Relaxed structures from a DFT study of MeSO3H adsorbed on dried amorphous SiO2, with strained, exposed Si and 1.4 free OH per nm²

They can include metastable forms and reference structures, such as a clean host or a free molecule. Learned potentials proposed many of the starting structures, and made any amorphous part.

A slab (CH12O61SSi29), relaxed in r2SCAN+rVV10 with the first 34 atoms held:
104
Lattice="12.0481 0 0 -0.1842 12.0409 0 0 0 31" pbc="T T F"
H 6.495 8.504 5
H 1.397 2.37 5.221
H 5.891 4.253 5.189
H 11.44 11.547 5.236
O 0.269 11.591 5.618
O 0.771 2.226 5.933
O 8.161 3.645 6.092
H 10.633 4.226 6.212
Si 6.606 3.958 6.436
Si 6.571 8.685 6.449
Si 0.771 0.764 6.654
O 7.192 10.182 6.744
H 2.94 4.14 6.884
Si 9.444 3.98 7.027
O 5.941 2.668 7.147
O 7.549 7.546 7.092
O 5.076 8.57 7.086
O 2.237 0.405 7.21
O 6.488 5.182 7.481
O 9.145 0.083 7.704
O 11.695 0.874 7.784
O 9.067 5.368 7.81
O 3.884 10.753 7.875
O 9.703 2.679 7.951
Si 7.654 6.183 7.968
Si 7.948 10.878 8
Si 3.326 0.06 8.346
Si 10.2 1.178 8.301
Si 4.285 9.267 8.312
O 8.806 9.659 8.647
O 2.967 8.441 8.835
O 6.863 11.426 9.101
O 5.329 9.28 9.562
O 2.308 11.819 9.685
Si 2.986 4.28 8.367
O 3.053 5.874 8.55
Si 5.358 2.497 8.633
O 4.487 1.141 8.656
O 4.351 3.692 9.014
O 1.756 3.624 9.224
O 7.386 6.422 9.547
O 6.668 2.622 9.569
Si 2.865 7.044 9.617
O 10.412 1.039 9.881
Si 9.166 9.516 10.24
O 1.42 6.818 10.325
O 10.655 10.063 10.515
O 9.206 3.184 10.713
O 4.104 7.124 10.673
Si 7.112 11.611 10.688
Si 7.719 2.532 10.775
Si 1.362 3.287 10.775
O 9.03 7.998 10.787
O 11.818 3.07 10.896
O 8.074 0.959 10.959
Si 10.476 2.177 11.034
Si 7.738 7.037 10.999
Si 5.049 8.43 10.954
O 8.063 10.37 11.074
Si 2.045 0.288 11.161
O 2.125 1.924 11.249
O 0.331 11.89 11.443
O 6.46 7.9 11.523
O 1.74 4.605 11.697
O 5.827 11.803 11.666
Si 1.193 6.144 11.784
Si 11.357 10.693 11.842
O 4.29 9.368 12.019
O 7.017 3.106 12.086
O 8.052 5.917 12.126
O 2.837 11.639 12.261
O 10.398 1.434 12.448
O 11.713 6.14 12.354
O 0.297 9.501 12.389
O 1.927 7.236 12.775
O 10.168 11.113 12.862
Si 3.62 10.441 13.027
Si 6.286 0.041 13.29
Si 1.218 8.594 13.349
Si 9.414 0.442 13.409
O 7.697 11.672 13.456
Si 7.403 2.716 13.619
Si 8.208 5.73 13.738
O 6.182 1.583 13.879
Si 11.354 6.406 13.931
O 2.461 9.559 13.86
O 4.86 11.143 13.888
O 8.722 1.899 13.997
O 9.755 6.171 14.116
O 7.675 4.245 14.218
H 8.889 9.522 14.162
O -0.016 7.913 14.324
H 6.404 6.723 14.598
O 7.354 6.845 14.56
O 0.104 5.408 14.924
H 11.813 4.517 15.034
O 9.978 0.069 15.091
H 11.41 9.315 15.054
C 8.841 9.606 15.245
O 11.379 10.279 15.336
H 7.856 9.945 15.559
H 9.093 8.672 15.748
S 9.997 10.806 15.797
O 9.952 10.969 17.204

A slab (CH12O61SSi29), relaxed in r2SCAN+rVV10 with the first 34 atoms held:
104
Lattice="12.0481 0 0 -0.1842 12.0409 0 0 0 31" pbc="T T F"
H 6.495 8.504 5
H 1.397 2.37 5.221
H 5.891 4.253 5.189
H 11.44 11.547 5.236
O 0.269 11.591 5.618
O 0.771 2.226 5.933
O 8.161 3.645 6.092
H 10.633 4.226 6.212
Si 6.606 3.958 6.436
Si 6.571 8.685 6.449
Si 0.771 0.764 6.654
O 7.192 10.182 6.744
H 2.94 4.14 6.884
Si 9.444 3.98 7.027
O 5.941 2.668 7.147
O 7.549 7.546 7.092
O 5.076 8.57 7.086
O 2.237 0.405 7.21
O 6.488 5.182 7.481
O 9.145 0.083 7.704
O 11.695 0.874 7.784
O 9.067 5.368 7.81
O 3.884 10.753 7.875
O 9.703 2.679 7.951
Si 7.654 6.183 7.968
Si 7.948 10.878 8
Si 3.326 0.06 8.346
Si 10.2 1.178 8.301
Si 4.285 9.267 8.312
O 8.806 9.659 8.647
O 2.967 8.441 8.835
O 6.863 11.426 9.101
O 5.329 9.28 9.562
O 2.308 11.819 9.685
Si 2.982 4.282 8.368
Si 5.356 2.499 8.634
O 3.046 5.876 8.557
O 4.487 1.141 8.656
O 4.348 3.693 9.012
O 1.752 3.629 9.229
O 7.375 6.428 9.543
O 6.658 2.627 9.582
Si 2.867 7.047 9.624
O 10.412 1.037 9.88
Si 9.171 9.515 10.237
O 1.427 6.83 10.342
O 10.659 10.068 10.503
O 9.201 3.184 10.704
O 4.111 7.126 10.675
Si 7.115 11.606 10.689
Si 7.717 2.529 10.781
Si 1.358 3.29 10.78
O 9.035 7.994 10.776
O 11.814 3.068 10.899
O 8.075 0.955 10.954
Si 10.47 2.178 11.029
Si 7.739 7.037 10.99
Si 5.053 8.433 10.957
O 8.071 10.369 11.072
Si 2.05 0.293 11.162
O 2.128 1.93 11.251
O 0.333 11.901 11.433
O 6.471 7.913 11.53
O 1.722 4.61 11.707
O 5.843 11.788 11.683
Si 1.178 6.151 11.794
Si 11.367 10.698 11.826
O 4.292 9.37 12.02
O 7.034 3.086 12.109
O 8.047 5.912 12.109
O 11.686 6.149 12.339
O 2.84 11.64 12.263
O 10.38 1.435 12.441
O 0.308 9.504 12.361
O 1.891 7.233 12.809
O 10.188 11.109 12.861
Si 3.62 10.44 13.031
Si 6.306 0.018 13.308
Si 9.419 0.425 13.403
Si 1.202 8.612 13.355
O 7.718 11.648 13.473
Si 7.421 2.697 13.642
Si 8.162 5.718 13.726
O 6.2 1.561 13.9
Si 11.307 6.422 13.908
O 2.461 9.554 13.861
O 4.863 11.132 13.896
O 8.733 1.868 14.036
O 9.717 6.176 14.101
O 7.714 4.22 14.234
H 7.035 7.595 14.158
O -0.083 7.949 14.305
O 7.161 6.714 14.519
H 11.836 4.53 14.95
O 0.076 5.444 14.913
H 11.001 9.056 14.894
O 0.191 11.261 14.983
O 10.088 0.095 15.077
O 10.352 9.719 15.349
S 10.923 11.135 15.513
C 10.908 11.363 17.252
H 11.407 0.345 17.446
H 9.897 11.19 17.614
H 11.61 10.65 17.677

A slab (CH12O61SSi29), relaxed in r2SCAN+rVV10 with the first 34 atoms held:
104
Lattice="12.0481 0 0 -0.1842 12.0409 0 0 0 31" pbc="T T F"
H 6.495 8.504 5
H 1.397 2.37 5.221
H 5.891 4.253 5.189
H 11.44 11.547 5.236
O 0.269 11.591 5.618
O 0.771 2.226 5.933
O 8.161 3.645 6.092
H 10.633 4.226 6.212
Si 6.606 3.958 6.436
Si 6.571 8.685 6.449
Si 0.771 0.764 6.654
O 7.192 10.182 6.744
H 2.94 4.14 6.884
Si 9.444 3.98 7.027
O 5.941 2.668 7.147
O 7.549 7.546 7.092
O 5.076 8.57 7.086
O 2.237 0.405 7.21
O 6.488 5.182 7.481
O 9.145 0.083 7.704
O 11.695 0.874 7.784
O 9.067 5.368 7.81
O 3.884 10.753 7.875
O 9.703 2.679 7.951
Si 7.654 6.183 7.968
Si 7.948 10.878 8
Si 3.326 0.06 8.346
Si 10.2 1.178 8.301
Si 4.285 9.267 8.312
O 8.806 9.659 8.647
O 2.967 8.441 8.835
O 6.863 11.426 9.101
O 5.329 9.28 9.562
O 2.308 11.819 9.685
Si 3.002 4.275 8.364
O 3.073 5.871 8.533
Si 5.361 2.492 8.629
O 4.485 1.139 8.657
O 4.364 3.691 9.018
O 1.776 3.608 9.218
O 6.684 2.598 9.541
O 7.373 6.418 9.543
Si 2.876 7.037 9.602
O 10.405 1.047 9.877
Si 9.168 9.518 10.248
O 1.422 6.79 10.289
O 10.643 10.061 10.587
O 9.184 3.201 10.713
O 4.111 7.117 10.662
Si 7.116 11.612 10.693
Si 7.702 2.539 10.773
O 11.81 3.102 10.849
Si 1.364 3.271 10.762
O 9.027 7.992 10.767
O 8.065 0.968 10.978
Si 10.47 2.209 11.003
Si 7.735 7.036 10.988
Si 5.051 8.425 10.954
O 8.07 10.378 11.081
Si 2.038 0.255 11.174
O 2.089 1.896 11.258
O 6.468 7.91 11.521
O 0.344 11.822 11.491
O 1.763 4.584 11.689
Si 1.206 6.124 11.75
O 5.858 11.773 11.705
Si 11.331 10.67 11.936
O 6.938 3.135 12.042
O 4.29 9.353 12.025
O 8.055 5.924 12.114
O 11.727 6.074 12.326
O 2.845 11.618 12.274
O 10.428 1.448 12.398
O 0.217 9.452 12.522
O 1.943 7.219 12.73
Si 3.623 10.414 13.044
O 10.17 11.146 12.963
Si 6.313 0.024 13.328
Si 9.436 0.509 13.384
Si 1.199 8.527 13.402
O 7.735 11.707 13.545
Si 7.328 2.755 13.575
Si 8.166 5.723 13.729
O 6.156 1.585 13.873
O 8.691 1.985 13.859
Si 11.335 6.32 13.894
O 2.455 9.519 13.873
O 4.865 11.124 13.907
O 9.753 6.075 14.091
O 7.591 4.262 14.206
O 0.084 7.698 14.373
H 7.347 7.707 14.354
O 7.244 6.773 14.548
O 11.679 2.542 14.786
O -0.067 5.098 14.838
H 11.639 3.56 14.88
O 10.33 0.536 14.978
H 0.841 5.251 15.116
S 10.844 1.698 15.759
H 0.724 0.422 16.134
O 9.931 2.458 16.536
C 0.001 0.923 16.774
H 11.527 0.207 17.406
H 0.472 1.697 17.376

A slab (CH12O61SSi29), relaxed in r2SCAN+rVV10 with the first 34 atoms held:
104
Lattice="12.0481 0 0 -0.1842 12.0409 0 0 0 31" pbc="T T F"
H 6.495 8.504 5
H 1.397 2.37 5.221
H 5.891 4.253 5.189
H 11.44 11.547 5.236
O 0.269 11.591 5.618
O 0.771 2.226 5.933
O 8.161 3.645 6.092
H 10.633 4.226 6.212
Si 6.606 3.958 6.436
Si 6.571 8.685 6.449
Si 0.771 0.764 6.654
O 7.192 10.182 6.744
H 2.94 4.14 6.884
Si 9.444 3.98 7.027
O 5.941 2.668 7.147
O 7.549 7.546 7.092
O 5.076 8.57 7.086
O 2.237 0.405 7.21
O 6.488 5.182 7.481
O 9.145 0.083 7.704
O 11.695 0.874 7.784
O 9.067 5.368 7.81
O 3.884 10.753 7.875
O 9.703 2.679 7.951
Si 7.654 6.183 7.968
Si 7.948 10.878 8
Si 3.326 0.06 8.346
Si 10.2 1.178 8.301
Si 4.285 9.267 8.312
O 8.806 9.659 8.647
O 2.967 8.441 8.835
O 6.863 11.426 9.101
O 5.329 9.28 9.562
O 2.308 11.819 9.685
Si 2.941 4.274 8.356
O 3.015 5.871 8.496
O 4.484 1.144 8.65
Si 5.335 2.515 8.642
O 4.304 3.693 9.004
O 1.708 3.614 9.217
O 7.373 6.434 9.536
Si 2.872 7.027 9.585
O 6.552 2.673 9.695
O 10.375 1.057 9.881
O 1.43 6.793 10.291
Si 9.179 9.538 10.251
O 4.149 7.061 10.603
O 9.091 3.212 10.67
O 9.055 8.007 10.743
O 10.607 10.14 10.697
Si 7.071 11.583 10.683
Si 1.32 3.277 10.773
Si 7.618 2.546 10.896
O 11.763 3.079 10.915
Si 5.056 8.388 10.93
O 7.97 0.958 10.994
Si 10.378 2.24 10.985
Si 7.77 7.047 10.972
O 8.056 10.37 11.056
Si 2.048 0.264 11.179
O 2.091 1.912 11.251
O 6.476 7.883 11.525
O 0.339 11.882 11.534
O 5.776 11.653 11.639
O 1.747 4.59 11.682
Si 1.22 6.15 11.765
O 4.227 9.279 11.976
Si 11.368 10.711 12.024
O 8.151 5.921 12.057
O 7.031 3.033 12.302
O 2.859 11.603 12.261
O 10.161 1.484 12.376
O 11.759 6.144 12.355
O 0.262 9.491 12.542
O 1.99 7.252 12.707
Si 3.614 10.36 13.014
H 4.792 4.265 13.06
O 10.28 11.237 13.16
Si 9.29 0.392 13.273
O 7.721 11.481 13.34
Si 6.11 11.893 13.26
Si 1.245 8.543 13.423
H 4.19 2.642 13.523
Si 8.475 5.584 13.617
O 6.244 1.341 13.84
C 4.246 3.691 13.808
Si 7.49 2.606 13.863
O 2.485 9.522 13.891
O 4.882 10.967 13.878
O 8.514 4.034 13.971
H 3.258 4.115 13.987
Si 11.432 6.4 13.952
O 9.814 6.404 14.061
O 8.721 1.565 14.3
H 7.098 7.217 14.361
O 0.175 7.77 14.414
O 7.225 6.272 14.498
O 0.005 5.214 14.867
H 11.525 4.418 14.972
O 6.524 3.369 15.138
H 6.04 5.685 15.21
S 5.093 3.777 15.342
O 5.205 5.272 15.661
O 4.4 3.091 16.364

A slab (CH12O61SSi29), relaxed in r2SCAN+rVV10 with the first 34 atoms held:
104
Lattice="12.0481 0 0 -0.1842 12.0409 0 0 0 31" pbc="T T F"
H 6.495 8.504 5
H 1.397 2.37 5.221
H 5.891 4.253 5.189
H 11.44 11.547 5.236
O 0.269 11.591 5.618
O 0.771 2.226 5.933
O 8.161 3.645 6.092
H 10.633 4.226 6.212
Si 6.606 3.958 6.436
Si 6.571 8.685 6.449
Si 0.771 0.764 6.654
O 7.192 10.182 6.744
H 2.94 4.14 6.884
Si 9.444 3.98 7.027
O 5.941 2.668 7.147
O 7.549 7.546 7.092
O 5.076 8.57 7.086
O 2.237 0.405 7.21
O 6.488 5.182 7.481
O 9.145 0.083 7.704
O 11.695 0.874 7.784
O 9.067 5.368 7.81
O 3.884 10.753 7.875
O 9.703 2.679 7.951
Si 7.654 6.183 7.968
Si 7.948 10.878 8
Si 3.326 0.06 8.346
Si 10.2 1.178 8.301
Si 4.285 9.267 8.312
O 8.806 9.659 8.647
O 2.967 8.441 8.835
O 6.863 11.426 9.101
O 5.329 9.28 9.562
O 2.308 11.819 9.685
Si 2.97 4.289 8.352
O 3.061 5.881 8.524
Si 5.339 2.508 8.636
O 4.485 1.143 8.651
O 4.327 3.697 9.009
O 1.734 3.624 9.188
O 7.399 6.395 9.557
Si 2.845 7.042 9.596
O 6.579 2.662 9.662
O 10.464 1.072 9.868
O 1.381 6.805 10.249
Si 9.111 9.531 10.28
O 9.168 3.245 10.535
O 4.083 7.123 10.66
O 10.523 10.169 10.74
Si 7.068 11.623 10.681
O 8.113 0.938 10.835
Si 7.736 2.514 10.759
Si 1.356 3.319 10.75
O 9.012 7.998 10.788
Si 10.448 2.291 10.923
O 11.802 3.15 10.873
Si 7.742 7.008 11.016
Si 5.044 8.42 10.954
O 7.947 10.333 11.084
Si 2.033 0.294 11.165
O 2.095 1.939 11.225
O 6.442 7.847 11.523
O 0.318 11.91 11.502
O 1.765 4.641 11.636
O 5.795 11.93 11.646
Si 1.187 6.181 11.741
O 4.318 9.393 12.005
Si 11.342 10.758 12.024
O 7.242 2.957 12.206
H 4.096 5.33 12.151
O 8.073 5.899 12.16
O 10.193 1.589 12.334
O 2.837 11.645 12.253
O 11.741 6.124 12.356
H 4.266 3.611 12.642
O 1.947 7.326 12.638
O 0.222 9.553 12.576
H 5.673 4.706 12.688
C 4.596 4.635 12.816
Si 3.618 10.438 13.025
Si 9.339 0.519 13.249
O 10.267 11.33 13.159
Si 6.268 0.078 13.281
O 7.702 11.71 13.313
Si 1.219 8.577 13.418
Si 7.547 2.639 13.777
Si 8.333 5.679 13.766
O 2.482 9.562 13.863
O 4.867 11.165 13.863
O 6.262 1.571 13.986
Si 11.453 6.327 13.973
O 9.829 6.201 14.126
O 8.824 1.731 14.271
O 7.89 4.175 14.258
O 0.141 7.767 14.381
S 4.2 5.043 14.483
O 2.774 5.054 14.638
O 4.643 6.55 14.585
O 7.314 6.662 14.604
H 5.633 6.596 14.663
O -0.008 5.136 14.871
H 7.681 7.501 14.894
H 0.953 5.073 14.984
O 5.003 4.235 15.351

A slab (CH12O61SSi29), relaxed in r2SCAN+rVV10 with the first 34 atoms held:
104
Lattice="12.0481 0 0 -0.1842 12.0409 0 0 0 31" pbc="T T F"
H 6.495 8.504 5
H 1.397 2.37 5.221
H 5.891 4.253 5.189
H 11.44 11.547 5.236
O 0.269 11.591 5.618
O 0.771 2.226 5.933
O 8.161 3.645 6.092
H 10.633 4.226 6.212
Si 6.606 3.958 6.436
Si 6.571 8.685 6.449
Si 0.771 0.764 6.654
O 7.192 10.182 6.744
H 2.94 4.14 6.884
Si 9.444 3.98 7.027
O 5.941 2.668 7.147
O 7.549 7.546 7.092
O 5.076 8.57 7.086
O 2.237 0.405 7.21
O 6.488 5.182 7.481
O 9.145 0.083 7.704
O 11.695 0.874 7.784
O 9.067 5.368 7.81
O 3.884 10.753 7.875
O 9.703 2.679 7.951
Si 7.654 6.183 7.968
Si 7.948 10.878 8
Si 3.326 0.06 8.346
Si 10.2 1.178 8.301
Si 4.285 9.267 8.312
O 8.806 9.659 8.647
O 2.967 8.441 8.835
O 6.863 11.426 9.101
O 5.329 9.28 9.562
O 2.308 11.819 9.685
Si 2.946 4.272 8.374
Si 5.342 2.512 8.628
O 3.022 5.865 8.562
O 4.493 1.138 8.662
O 4.313 3.682 9.013
O 1.717 3.592 9.231
O 7.396 6.434 9.544
O 6.656 2.7 9.55
Si 2.868 7.045 9.629
O 10.395 1.028 9.886
Si 9.221 9.536 10.226
O 1.438 6.809 10.356
O 10.737 10.023 10.482
O 9.207 3.207 10.739
O 4.129 7.126 10.662
Si 7.153 11.641 10.675
Si 7.694 2.602 10.764
Si 1.354 3.257 10.797
O 9.048 8.029 10.769
O 8.024 1.032 10.922
Si 10.433 2.152 11.049
O 11.814 2.987 10.991
Si 7.753 7.074 10.984
Si 5.06 8.437 10.957
O 8.194 10.477 11.069
Si 2.081 0.265 11.177
O 2.135 1.899 11.268
O 6.494 7.959 11.5
O 0.368 11.847 11.481
O 1.76 4.57 11.693
O 5.909 11.76 11.706
Si 1.231 6.12 11.818
Si 11.48 10.559 11.824
O 4.316 9.378 12.027
O 6.974 3.216 12.05
O 8.07 5.975 12.116
O 0.437 9.398 12.329
O 2.879 11.636 12.284
O 11.756 6.101 12.377
O 10.242 1.37 12.457
O 2.024 7.178 12.793
O 10.316 10.943 12.902
Si 3.662 10.43 13.06
Si 6.347 0.066 13.309
Si 9.583 0.19 13.395
Si 1.283 8.512 13.4
O 7.802 11.773 13.513
Si 7.255 2.922 13.614
H 0.584 1.022 13.704
Si 8.182 5.876 13.741
O 6.198 1.632 13.826
O 2.506 9.544 13.889
O 4.916 11.168 13.902
Si 11.389 6.373 13.966
O 8.601 2.193 14.134
O 9.764 6.17 14.103
O 7.484 4.444 14.2
O 0.075 7.834 14.322
H 9.365 2.706 14.46
O 7.287 6.978 14.512
H 7.678 7.835 14.686
C 0.704 0.844 14.771
O 0.069 5.317 14.941
O 10.192 0.352 14.959
H 0.718 11.835 14.983
H 11.72 4.449 15.09
H 1.493 1.473 15.18
O 10.954 2.671 15.182
S 11.26 1.305 15.584
O 11.341 1.012 16.97

A slab (CH12O61SSi29), relaxed in r2SCAN+rVV10 with the first 34 atoms held:
104
Lattice="12.0481 0 0 -0.1842 12.0409 0 0 0 31" pbc="T T F"
H 6.495 8.504 5
H 1.397 2.37 5.221
H 5.891 4.253 5.189
H 11.44 11.547 5.236
O 0.269 11.591 5.618
O 0.771 2.226 5.933
O 8.161 3.645 6.092
H 10.633 4.226 6.212
Si 6.606 3.958 6.436
Si 6.571 8.685 6.449
Si 0.771 0.764 6.654
O 7.192 10.182 6.744
H 2.94 4.14 6.884
Si 9.444 3.98 7.027
O 5.941 2.668 7.147
O 7.549 7.546 7.092
O 5.076 8.57 7.086
O 2.237 0.405 7.21
O 6.488 5.182 7.481
O 9.145 0.083 7.704
O 11.695 0.874 7.784
O 9.067 5.368 7.81
O 3.884 10.753 7.875
O 9.703 2.679 7.951
Si 7.654 6.183 7.968
Si 7.948 10.878 8
Si 3.326 0.06 8.346
Si 10.2 1.178 8.301
Si 4.285 9.267 8.312
O 8.806 9.659 8.647
O 2.967 8.441 8.835
O 6.863 11.426 9.101
O 5.329 9.28 9.562
O 2.308 11.819 9.685
Si 3.094 4.316 8.329
O 3.155 5.906 8.498
Si 5.372 2.486 8.628
O 4.47 1.154 8.663
O 4.438 3.73 9.014
O 1.877 3.619 9.131
O 6.693 2.552 9.54
O 7.337 6.4 9.542
Si 2.867 7.035 9.589
O 10.444 1.159 9.895
O 1.391 6.756 10.201
Si 9.094 9.448 10.251
O 11.794 3.399 10.452
Si 1.359 3.362 10.639
O 10.561 10.021 10.555
O 9.121 3.248 10.706
O 4.065 7.128 10.685
Si 7.108 11.567 10.725
Si 7.71 2.435 10.757
Si 10.551 2.47 10.838
O 8.964 7.93 10.788
O 8.144 0.886 10.903
Si 7.662 6.974 11.018
Si 4.999 8.441 10.97
Si 1.948 0.3 11.107
O 8.015 10.301 11.111
O 1.929 1.937 11.193
O 0.247 11.848 11.278
O 6.404 7.875 11.543
O 1.758 4.608 11.626
Si 1.141 6.131 11.682
Si 11.327 10.685 11.805
O 5.918 11.732 11.828
O 4.197 9.4 11.996
O 6.928 2.852 12.085
O 7.953 5.814 12.114
O 11.655 6.043 12.216
O 2.636 11.606 12.242
O 10.863 2.019 12.366
O 0.126 9.492 12.473
O 1.828 7.259 12.642
O 10.247 11.443 12.789
Si 3.383 10.385 13.011
Si 10.227 0.911 13.335
Si 1.045 8.505 13.375
Si 5.895 11.84 13.496
Si 7.446 2.414 13.555
O 8.734 1.406 13.658
Si 8.209 5.462 13.698
Si 11.33 6.226 13.825
O 2.291 9.477 13.848
O 4.473 11.169 13.933
O 6.263 1.367 14.032
O 9.742 5.944 14.017
O 7.932 3.878 14.126
O 7.051 10.893 14.1
O -0.079 7.685 14.276
H 7.099 7.219 14.534
H 11.913 4.22 14.614
O 7.174 6.267 14.641
H 7.784 11.223 14.63
O 0.116 5.142 14.703
O 11.096 0.997 14.76
O 11.86 10.892 15.499
O 9.459 11.399 15.845
S 10.83 11.834 15.798
H 0.359 1.082 17.169
C 11.412 0.657 17.277
H 10.664 1.427 17.447
H 11.212 11.959 18.076
